Relaxed crystal structures

Co2RuSb4 (I4/mmm), relaxed in r2SCAN+rVV10:
{"group": "I4/mmm", "cell": {"a": 3.415, "c": 22.575}, "sites": [["Co", "4e", 0, 0, 0.3211], ["Ru", "2a", 0, 0, 0], ["Sb", "4e", 0, 0, 0.2031], ["Sb", "4e", 0, 0, 0.432]]}

Co2RuSb4 (C2/m), relaxed in r2SCAN+rVV10:
{"group": "I2/m", "cell": {"a": 6.493, "b": 3.816, "c": 10.77, "beta": 91.62}, "sites": [["Ru", "2a", 0, 0, 0], ["Co", "4i", 0.9869, 0, 0.2525], ["Sb", "4i", 0.3323, 0, 0.3637], ["Sb", "4i", 0.3527, 0, 0.8814]]}

Co2RuSb4 (C2/m), relaxed in r2SCAN+rVV10:
{"group": "C2/m", "cell": {"a": 12.366, "b": 3.975, "c": 5.362, "beta": 103.47}, "sites": [["Ru", "2a", 0, 0, 0], ["Co", "4i", 0.228, 0, 0.3332], ["Sb", "4i", 0.4212, 0, 0.6754], ["Sb", "4i", 0.1762, 0, 0.8221]]}

Co2RuSb4 (Pc), relaxed in r2SCAN+rVV10:
{"group": "Pc", "cell": {"a": 7.489, "b": 6.637, "c": 6.515, "beta": 124.56}, "sites": [["Ru", "2a", 0, 0.7522, 0], ["Co", "2a", 0.2644, 0.7468, 0.4936], ["Co", "2a", 0.5311, 0.7503, 0.9863], ["Sb", "2a", 0.1432, 0.0984, 0.2476], ["Sb", "2a", 0.8894, 0.4136, 0.772], ["Sb", "2a", 0.3971, 0.4109, 0.7384], ["Sb", "2a", 0.6252, 0.0823, 0.2039]]}

Co2RuSb4 (P21/c), relaxed in r2SCAN+rVV10:
{"group": "P2_1/c", "cell": {"a": 29.808, "b": 6.694, "c": 6.58, "beta": 89.4}, "sites": [["Ru", "2a", 0, 0, 0], ["Ru", "4e", 0.3576, 0.0018, 0.3416], ["Ru", "4e", 0.4525, -0.0008, 0.1148], ["Co", "4e", 0.0536, 0.001, 0.3181], ["Co", "4e", 0.1052, -0.0017, 0.6346], ["Co", "4e", 0.1575, -0.0014, 0.9519], ["Co", "4e", 0.2064, -0.0002, 0.2707], ["Co", "4e", 0.2646, 0.0006, 0.5899], ["Sb", "4e", 0.0808, 0.3309, 0.4754], ["Sb", "4e", 0.0272, 0.6591, 0.1538], ["Sb", "4e", 0.1835, 0.3393, 0.1122], ["Sb", "4e", 0.1306, 0.6691, 0.7937], ["Sb", "4e", 0.2808, 0.3365, 0.7485], ["Sb", "4e", 0.2351, 0.6674, 0.4315], ["Sb", "4e", 0.3753, 0.3613, 0.4795], ["Sb", "4e", 0.3372, 0.6452, 0.2049], ["Sb", "4e", 0.4706, 0.3568, 0.2523], ["Sb", "4e", 0.434, 0.6414, 0.9787]]}

Co2RuSb4 (P21/c), relaxed in r2SCAN+rVV10:
{"group": "P2_1/c", "cell": {"a": 24.24, "b": 6.671, "c": 6.562, "beta": 97.01}, "sites": [["Co", "4e", 0.0609, -0.0008, 0.3624], ["Co", "4e", 0.1252, 0.5006, 0.2217], ["Co", "4e", 0.1886, 0.4993, 0.5637], ["Co", "4e", 0.2523, 0.0005, 0.4063], ["Ru", "4e", 0.3235, 0.0011, 0.7653], ["Ru", "4e", 0.4409, 0.502, 0.0825], ["Sb", "4e", 0.032, 0.1705, 0.6877], ["Sb", "4e", 0.0928, 0.6659, 0.5429], ["Sb", "4e", 0.1575, 0.1643, 0.3943], ["Sb", "4e", 0.2208, 0.6634, 0.2339], ["Sb", "4e", 0.285, 0.1595, 0.0903], ["Sb", "4e", 0.3466, 0.6602, 0.9302], ["Sb", "4e", 0.4167, 0.146, 0.936], ["Sb", "4e", 0.4643, 0.6381, 0.7302]]}
